Relaxed structures: amorphous Sb33In19Te48

A learned potential made each cell by melting and quenching, and DFT then relaxed it at 0 K.

A cell of the glass, with its volume free (19 In, 33 Sb and 48 Te atoms), relaxed in r2SCAN+rVV10:
100
Lattice="15.163 0 0 0 15.163 0 0 0 15.163" pbc="T T T"
Te 15.151 7.592 0.243
Te 4.077 0.134 0.257
In 2.353 6.168 0.838
Te 11.736 1.176 0.89
Te 7.367 3.159 0.923
Sb 14.397 13.195 0.924
Te 8.122 11.27 1.599
Sb 10.24 13.552 1.769
Te 13.218 10.822 1.899
Sb 6.539 15.13 1.942
In 3.479 2.342 1.998
Te 7.384 7.387 2.189
Sb 10.213 7.49 2.156
In 9.709 2.319 2.427
Te 2.772 9.95 2.545
Sb 5.648 12.438 2.467
Te 0.681 1.837 2.565
Sb 5.425 4.432 2.576
In 1.272 12.372 2.864
Sb 14.777 4.667 3.401
Te 2.306 5.675 3.682
Te 8.982 15.021 3.818
Sb 11.757 12.177 3.933
Te 13.526 7.534 3.996
Te 10.755 4.28 4.123
Te 3.288 14.221 4.058
Te 13.02 15.001 4.069
In 1.13 8.347 4.195
In 7.539 9.58 4.179
Te 10.306 9.332 4.576
Te 6.436 3.809 5.086
Te 6.667 12.13 5.075
Sb 1.497 1.029 5.176
Te 0.065 11.749 5.339
Sb 8.044 6.193 5.471
Te 5.689 7.895 5.636
Te 14.493 3.806 6.063
Sb 9.626 2.716 6.201
Sb 14.7 14.316 6.294
In 11.641 0.768 6.483
In 4.387 13.426 6.746
Sb 3.877 2.354 6.934
Sb 13.468 7.194 6.918
Sb 0.833 8.729 7.015
Te 6.755 15.139 7.138
In 1.77 4.2 7.481
Te 11.107 13.288 7.469
Te 12.427 9.832 7.756
Te 2.62 6.889 8.117
Te 3.403 11.132 8.132
Te 2.595 0.121 8.22
Sb 10.728 4.273 8.292
Te 8.466 5.993 8.282
In 4.988 8.76 8.252
Te 7.978 10.576 8.463
In 8.484 13.364 8.494
Te 13.381 1.46 8.667
Te 5.095 3.739 9.156
Te 14.932 12.651 9.403
In 6.927 1.604 9.584
Sb 9.768 1.804 9.673
In 10.408 9.653 9.852
Sb 14.537 9.725 9.944
In 12.47 14.113 9.931
Te 0.946 4.089 10.224
Te 13.554 6.732 10.342
Te 5.922 7.951 10.719
Sb 3.12 2.119 10.92
Sb 10.802 7.069 11.105
In 6.692 10.716 11.11
Te 8.714 14.043 11.179
Sb 3.765 11.851 11.325
Te 5.205 15.069 11.251
Te 2.168 9.483 11.514
Te 10.974 11.864 11.649
In 1.209 13.239 11.733
Sb 14.228 2.014 11.797
Sb 2.677 6.166 11.78
Sb 10.31 3.356 12.038
Te 7.67 4.245 11.969
Sb 13.162 10.154 12.496
Te 12.659 14.873 12.714
Te 1.364 0.634 12.925
In 15.152 6.014 12.918
Sb 4.161 3.964 12.962
Te 8.273 8.646 13.508
Sb 5.975 1.319 13.585
In 10.179 0.986 13.655
Sb 11.997 7.513 13.675
Sb 0.095 11.622 13.83
Te 13.613 3.795 13.862
In 7.089 11.561 13.88
Te 4.197 11.889 14.241
Te 4.244 7.311 14.302
Sb 7.647 5.84 14.402
Sb 2.234 9.6 14.531
Sb 7.881 14.466 14.501
Te 2.146 3.572 14.884
Te 10.347 5.305 15.017
Sb 10.437 9.492 15.12

A cell of the glass, with its volume free (19 In, 33 Sb and 48 Te atoms), relaxed in r2SCAN+rVV10:
100
Lattice="15.1012 0 0 0 15.1012 0 0 0 15.1012" pbc="T T T"
In 11.388 7.457 0.001
Sb 14.343 4.606 0.237
Te 10.379 4.819 0.252
In 6.473 14.121 0.269
Sb 7.445 10.49 0.969
Sb 6.879 3.051 1.097
Sb 11.506 1.811 1.185
Te 1.334 13.615 1.178
Te 1.806 4.769 1.446
Te 13.687 6.984 1.625
Te 8.68 12.993 1.585
Sb 8.175 5.549 1.841
Sb 0.414 1.121 1.999
Te 9.978 8.93 1.956
Sb 11.608 11.285 2.148
Te 12.587 14.42 2.071
Sb 3.008 2.296 2.32
In 3.862 11.561 2.297
Te 1.66 9.454 2.376
Te 8.89 1.505 2.535
Te 4.707 14.585 2.582
Te 12.677 3.157 3.386
Te 4.665 6.061 3.439
Te 6.312 10.583 3.653
In 0.025 12.717 3.732
Sb 13.592 10.197 3.983
In 2.058 7.216 4.14
Sb 9.223 4.222 4.201
Sb 6.601 14.987 4.541
In 6.519 7.948 4.631
In 12.677 7.18 4.72
Te 0.096 5.276 4.947
Te 0.413 0.257 4.978
Te 10.042 12.345 5.031
Sb 12.618 0.926 5.139
Te 9.254 7.162 5.16
Te 2.373 11.702 5.204
Sb 6.79 3.107 5.327
Sb 2.715 2.708 5.473
Sb 4.601 4.887 6.02
Sb 11.794 10.498 6.252
Sb 4.543 0.589 6.433
Te 9.502 0.919 6.365
Te 2.59 7.888 6.844
Sb 0.495 10.236 6.964
Sb 13.616 2.769 7.149
Sb 11.3 4.415 7.135
Te 5.964 8.662 7.272
Sb 3.191 13.366 7.536
In 0.348 6.333 7.592
Sb 9.626 13.403 7.639
Te 13.522 12.26 7.658
Te 6.792 12.891 7.724
In 8.669 8.187 7.792
Te 7.252 3.647 8.033
Sb 0.72 14.787 8.043
In 1.874 2.322 8.345
Te 13.354 7.988 8.502
Sb 9.855 2.483 8.702
Te 12.652 0.868 9.039
Sb 6.121 0.334 9.097
Te 9.93 10.445 9.102
Te 2.086 10.776 9.259
In 5.695 6.286 9.463
Te 0.283 4.341 9.582
In 12.017 5.681 9.579
Te 9.099 6.258 9.834
Te 4.135 2.937 10.085
In 7.831 11.977 10.493
Te 6.07 9.677 10.602
Te 4.219 13.762 10.615
Te 2.846 7.135 10.723
Te 8.671 14.709 10.732
Sb 12.108 13.151 11.007
Sb 0.029 10.357 11.145
In 2.816 0.93 11.625
In 13.072 1.927 11.633
Sb 8.916 8.623 11.625
Te 14.867 13.155 11.716
Te 11.967 4.432 12.134
Sb 2.396 4.722 12.114
Sb 6.759 4.836 12.412
Te 11.812 8.213 12.404
In 4.184 8.939 12.49
In 11.526 11.044 12.88
Sb 6.474 0.634 13.033
Te 0.4 1.539 13.009
Te 11.605 14.962 13.171
Te 0.186 6.384 13.285
Te 1.936 10.576 13.287
Te 8.752 11.272 13.254
Sb 8.332 2.724 13.742
Te 7.84 7.073 13.76
Te 3.977 1.618 14.192
Sb 4.506 4.725 14.298
In 13.956 13.817 14.633
Te 5.025 11.725 14.692
Te 4.531 7.669 14.967
In 1.715 8.119 14.976
Te 13.396 10.945 15.03

A cell of the glass, with its volume free (19 In, 33 Sb and 48 Te atoms), relaxed in r2SCAN+rVV10:
100
Lattice="15.1148 0 0 0 15.1148 0 0 0 15.1148" pbc="T T T"
In 10.802 3.715 0.136
Te 14.133 12.596 0.109
Sb 5.034 14.707 0.106
Sb 10.64 7.925 0.464
Te 10.103 11.914 0.563
In 7.519 5.749 0.711
In 3.636 6.108 0.769
Te 1.067 4.851 1.009
Te 1.327 9.105 1.024
Te 7.403 0.539 1.383
In 14.357 7.051 1.415
Sb 11.119 1.226 1.585
Te 5.4 12.246 1.65
Te 3.466 1.119 1.956
Te 11.737 5.834 2.075
Te 7.591 8.044 2.331
In 5.804 2.764 2.545
Sb 15.039 1.951 2.694
Te 8.504 4.054 2.823
Sb 1.73 13.358 2.807
Sb 0.25 10.934 2.911
In 4.761 9.28 3.137
Sb 12.455 10.722 3.219
Sb 12.315 13.595 3.226
Te 12.459 2.693 3.587
Te 4.244 6.224 3.565
In 7.228 13.723 3.631
In 1.561 5.445 3.819
Te 8.978 11.383 4.102
Te 14.595 7.241 4.343
Sb 14.794 14.637 4.306
Sb 7.947 6.246 4.577
Te 9.292 0.488 4.795
Sb 10.46 7.645 4.911
Te 1.65 9.62 5.005
Te 1.163 2.922 5.074
Sb 3.534 0.782 5.425
Te 5.319 2.973 5.436
Sb 2.805 12.272 5.526
Sb 10.674 13.291 5.72
Te 12.477 10.398 6.029
Te 5.746 14.003 6.094
Te 6.095 9.151 6.196
Sb 8.91 9.597 6.509
Te 9.119 3.884 6.561
Te 13.519 4.579 6.618
In 7.35 1.334 6.725
Te 2.677 7.161 7.068
Te 0.656 13.159 7.134
Sb 11.269 6.376 7.424
In 15.048 10.376 7.398
In 11.533 2.776 7.624
Sb 5.353 6.786 7.649
Te 12.2 0.053 7.859
Sb 2.327 1.007 8.132
Te 8.416 12.808 8.126
Te 2.905 3.809 8.362
Te 3.904 11.076 8.355
In 0.082 4.44 8.994
Te 8.735 7.419 8.976
Sb 12.737 8.391 8.989
In 1.719 8.98 9.118
In 8.262 4.39 9.328
Sb 10.768 11.739 9.366
Te 7.081 1.809 9.466
Sb 4.452 14.925 9.679
Sb 10.123 14.516 9.772
Te 11.106 4.337 10.026
Sb 2.519 12.788 10.126
Sb 5.783 8.065 10.243
Te 14.596 1.976 10.27
Te 14.702 6.861 10.393
In 3.947 3.842 11.027
Sb 10.703 7.968 11.029
Te 14.194 11.02 11.19
Te 6.277 5.485 11.377
Sb 3.126 8.778 11.587
Sb 9.537 10.542 11.616
Sb 11.746 2.283 11.859
Sb 4.275 11.43 11.924
Te 3.816 1.219 12.035
Sb 11.961 14.167 12.391
Te 2.061 5.308 12.497
Te 7.332 13.489 12.647
In 0.513 2.968 12.703
Sb 0.286 13.372 12.718
Te 9.043 2.275 13.003
In 0.683 9.588 13.211
Sb 11.855 11.351 13.292
Te 13.091 4.172 13.491
Te 6.862 9.012 13.709
Te 9.492 5.975 13.831
Te 2.464 12.04 14.048
Sb 9.527 14.692 13.982
Te 13.105 8.154 14.115
Te 0.742 0.837 14.497
In 7.448 11.564 14.783
In 13.107 0.231 14.854
Te 5.417 4.091 14.991
Te 4.341 8.766 14.995

A cell of the glass, with its volume free (19 In, 33 Sb and 48 Te atoms), relaxed in r2SCAN+rVV10:
100
Lattice="15.0484 0 0 0 15.0484 0 0 0 15.0484" pbc="T T T"
Te 3.854 0.144 0.002
Sb 14.494 14.271 0.275
Te 5.893 6.847 0.641
Sb 6.314 1.774 0.718
In 4.165 9.102 0.753
Sb 13.478 11.627 0.801
Te 1.579 7.929 0.949
Te 8.668 3.67 1.147
Sb 10.787 5.952 1.136
Te 13.077 7.865 1.188
Te 9.654 11.167 1.335
In 1.471 1.89 1.532
Te 5.242 11.556 1.592
Te 11.527 14.88 1.896
Te 4.351 3.213 2.261
Sb 0.917 11.186 2.265
Sb 7.681 9.38 2.633
Te 1.299 5.975 2.928
Sb 11.716 12.264 3.019
Te 6.795 14.976 2.995
Sb 15.038 13.803 3.146
Sb 4.99 5.847 3.345
Te 12.049 4.086 3.449
Sb 9.359 1.135 3.537
In 7.752 5.047 3.454
Te 9.421 7.353 3.874
Sb 12.394 8.753 3.892
Te 2.538 14.732 3.902
Sb 13.547 1.742 4.074
Te 4.657 8.839 4.304
In 13.752 6.177 4.404
Sb 3.31 12.019 4.388
Te 0.003 9.787 4.559
In 5.266 2.12 4.883
Te 0.879 3.147 4.923
Sb 8.138 11.117 4.874
Te 10.193 14.184 5.436
Sb 5.859 12.869 5.485
Te 7.921 3.085 5.587
In 2.334 7.428 5.769
Te 4.19 4.676 6.15
Sb 14.545 12.483 6.275
Sb 6.05 10.056 6.503
In 12.233 1.248 6.657
Te 10.941 10.048 6.687
Sb 4.237 0.301 6.908
Sb 0.057 5.474 6.894
In 1.673 1.511 7.11
Te 2.13 11.904 7.064
Te 10.712 5.12 7.151
Sb 7.999 0.118 7.265
Te 7.218 7.428 7.725
In 10.007 7.735 8.041
Te 13.988 8.017 8.034
Te 14.52 14.958 7.97
Sb 13.038 3.907 8.113
Sb 6.357 4.554 8.06
Sb 13.028 11.044 8.431
Te 7.895 12.431 8.462
Te 3.735 8.025 8.697
Sb 10.291 1.002 8.834
Te 5.793 1.526 8.931
Te 1.632 3.351 9.419
Sb 5.205 12.081 9.37
Te 11.72 13.344 9.466
Te 9.465 3.674 9.666
In 1.19 8.346 9.753
Sb 4.377 5.596 10.117
Te 1.045 11.124 10.431
Te 2.396 0.929 10.697
In 14.123 4.174 10.81
In 12.865 8.017 10.752
Te 10.123 7.721 10.853
In 5.63 9.805 11.131
Sb 9.59 12.135 11.209
In 14.733 14.276 11.4
Te 6.458 7.031 11.456
In 7.816 14.435 11.552
Te 4.984 13.65 11.805
Te 0.083 6.739 11.898
Te 8.788 2.081 12.091
Sb 11.416 0.908 12.198
Te 12.631 10.503 12.28
In 9.097 5.245 12.669
Sb 14.612 2.161 12.85
Te 5.724 3.659 12.841
Te 3.464 9.364 13.002
Te 7.733 10.422 13.033
In 3.398 2.113 13.088
Sb 0.465 10.388 13.1
Sb 4.314 6.182 13.279
Sb 10.813 13.46 13.588
Te 12.046 4.998 13.696
Te 1.585 12.947 13.893
Te 1.443 3.93 14.076
In 6.194 12.452 14.165
Sb 12.36 2.367 14.6
Te 9.177 7.684 14.587
In 11.329 9.483 14.634
Te 8.285 14.418 14.563

A cell of the glass, with its volume free (19 In, 33 Sb and 48 Te atoms), relaxed in r2SCAN+rVV10:
100
Lattice="15.0778 0 0 0 15.0778 0 0 0 15.0778" pbc="T T T"
Te 4.625 1.112 0.017
In 6.034 5.748 0.133
Te 10.372 10.05 0.292
Sb 6.392 10.133 1.016
Te 11.994 5.394 1.111
Te 4.216 11.927 1.149
In 9.946 7.38 1.203
Sb 11.37 13.525 1.613
Sb 0.42 5.801 1.732
Te 4.885 7.858 1.728
Sb 12.819 10.985 1.879
Te 6.067 3.776 2.294
Sb 12.159 2.522 2.374
Sb 8.869 3.589 2.373
Te 7.37 14.619 2.523
Te 14.209 8.028 2.809
In 0.42 14.052 2.817
Sb 14.923 3.134 2.95
Sb 9.235 12.619 3.439
Te 2.693 5.63 3.55
Te 12.83 14.916 3.627
Te 2.796 0.316 3.711
Te 8.742 7.477 3.735
In 5.05 13.523 3.71
In 7.432 10.179 3.837
Te 0.137 11.458 3.802
In 6.24 6.025 4.103
Te 11.377 10.126 4.303
Sb 2.673 8.56 4.444
Te 9.023 2.421 4.875
Te 4.814 11.061 5.058
Te 13.781 4.202 5.265
In 13.887 7.072 5.422
Sb 10.508 5.061 5.637
Sb 12.822 12.184 5.706
Te 10.072 13.915 5.835
Sb 4.528 2.83 5.898
Sb 2.067 4.412 6.065
Te 4.893 7.746 6.113
Te 5.974 14.794 6.384
Sb 2.259 1.075 6.497
Sb 7.776 4.729 6.517
Te 1.005 8.287 6.731
Te 11.553 7.654 6.819
Te 8.157 10.023 6.787
Sb 2.124 12.115 6.823
In 7.757 12.763 7.073
Te 15.06 13.897 7.422
Te 12.939 1.607 7.531
Sb 3.48 6.124 8.014
Sb 3.764 14.194 8.047
Sb 11.29 3.826 8.178
Sb 12.879 10.605 8.314
Sb 8.656 2.747 8.598
Sb 5.045 3.752 8.59
Te 7.478 6.752 8.749
In 10.091 10.607 8.838
Sb 11.182 14.827 8.767
Te 14.778 5.673 9.225
Te 5.261 10.053 9.156
Te 2.404 2.834 9.406
In 2.37 10.758 9.36
Te 8.607 13.002 9.742
Sb 12.12 6.466 9.805
Sb 13.342 13.058 9.856
Sb 8.779 4.953 10.462
Sb 4.805 7.567 10.637
Te 5.929 1.046 10.899
Sb 2.012 14.846 10.884
Te 10.544 1.436 10.987
Te 9.151 8.973 11
Te 2.022 8.401 11.052
Te 14.435 0.943 11.165
In 0.126 3.748 11.302
Te 13.347 8.949 11.296
Sb 6.876 11.073 11.454
Te 0.827 12.204 11.501
Te 4.458 12.786 11.939
In 6.782 3.604 11.956
Sb 12.568 4.815 12.205
In 8.32 0.2 12.263
Te 11.774 12.924 12.402
Sb 3.475 1.835 12.643
In 11.105 10.208 12.583
Te 4.515 5.014 12.918
In 3.122 10.389 12.951
Te 5.655 8.904 13.154
Sb 13.2 7.17 13.719
Te 8.238 12.985 13.902
In 14.647 1.113 14.018
Te 1.196 3.429 14.041
In 10.448 4.183 13.985
Te 8.501 6.508 14.028
Sb 1.01 7.08 13.976
Te 8.223 2.416 14.171
In 14.078 11.748 14.186
In 5.563 13.668 14.444
Te 11.996 1.444 14.83
Te 1.292 9.675 15.038
Te 0.909 13.944 15.071

A cell of the glass, with its volume free (19 In, 33 Sb and 48 Te atoms), relaxed in r2SCAN+rVV10:
100
Lattice="15.0824 0 0 0 15.0824 0 0 0 15.0824" pbc="T T T"
Sb 8.687 3.811 0.162
Te 12.343 2.416 0.541
Te 4.218 2.48 0.628
In 10.698 9.18 0.916
Sb 1.406 2.225 1.048
Te 1.594 11.447 0.974
Sb 10.553 13.84 1.235
Sb 5.189 8.896 1.294
Te 13.396 13.533 1.281
Sb 2.34 8.834 1.852
Sb 7.799 1.781 2
Sb 8.291 5.923 2.096
Te 11.593 6.803 2.24
In 13.93 10.778 2.233
Te 2.837 5.471 2.284
Sb 14.309 7.769 2.396
Sb 10.647 1.317 2.591
Te 4.827 13.879 2.605
Sb 7.293 12.46 2.666
Sb 5.487 6.502 3.033
Te 10.754 10.751 3.33
Te 1.614 0.536 3.408
In 2.45 12.432 3.538
In 14.149 14.31 3.868
Te 14.246 4.031 4.17
Te 8.305 4.109 4.33
In 6.56 10.663 4.746
Sb 2.08 4.144 4.752
In 11.45 8.42 4.778
Te 3.732 10.132 4.812
Te 4.986 3.002 4.943
Te 15.022 11.813 4.851
Sb 8.206 14.133 4.922
Te 7.714 8.084 5.069
Te 14.322 8.328 5.146
In 5.585 0.176 5.205
Sb 10.806 3.622 5.586
Te 12.308 0.239 5.663
Sb 5.261 6.949 6.023
In 14.569 1.877 6.128
Sb 3.057 14.291 6.229
In 13.952 5.791 6.621
Te 10.952 6.298 6.67
Te 1.852 5.977 6.918
Te 7.458 12.242 6.903
Sb 6.38 4.371 7.075
Sb 2.148 1.722 7.337
Te 11.271 10.088 7.524
In 3.664 10.532 7.577
Sb 9.857 2.359 8.115
Te 13.147 3.354 8.163
Te 7.302 1.168 8.308
Te 5.606 8.709 8.433
Te 13.71 13.044 8.359
Te 1.103 9.804 8.577
Sb 9.158 8.608 8.689
Te 3.907 13.121 8.699
Te 10.244 13.535 9.136
Te 4.546 4.03 9.306
Te 8.599 4.835 9.562
In 3.676 6.748 9.575
In 1.148 12.728 9.556
Te 0.933 0.837 9.755
Te 14.218 6.809 9.751
In 13.18 10.366 9.757
Sb 12.378 0.175 9.968
Sb 0.182 4.164 10.026
Sb 11.5 5.619 10.028
Te 8.067 10.8 10.241
Sb 8.179 14.707 10.759
In 6.764 2.883 11.012
Sb 1.724 8.321 11.092
Te 10.473 7.999 11.177
Sb 10.872 11.723 11.446
Sb 3.595 10.64 11.538
Te 4.837 0.588 11.719
Te 10.04 1.585 11.695
Te 5.542 7.801 11.943
In 2.341 1.765 12.112
In 8.01 6.209 12.149
Te 13.766 2.899 12.181
Te 2.351 4.632 12.332
Te 1.336 12.223 12.301
Te 12.961 13.736 12.311
In 14.498 9.693 12.463
Sb 11.704 4.683 12.802
In 7.356 10.298 12.981
Te 8.968 12.755 13.254
Sb 6.419 4.211 13.624
Te 13.454 6.807 13.654
In 11.249 0.31 14.008
Te 4.877 11.249 13.987
Te 1.128 0.233 14.164
Sb 1.823 7.966 14.236
Te 12.338 10.651 14.236
Sb 4.556 6.798 14.402
Sb 0.624 5.362 14.546
Sb 4.606 14.969 14.545
Te 7.454 0.175 14.711
Te 8.382 8.251 14.687
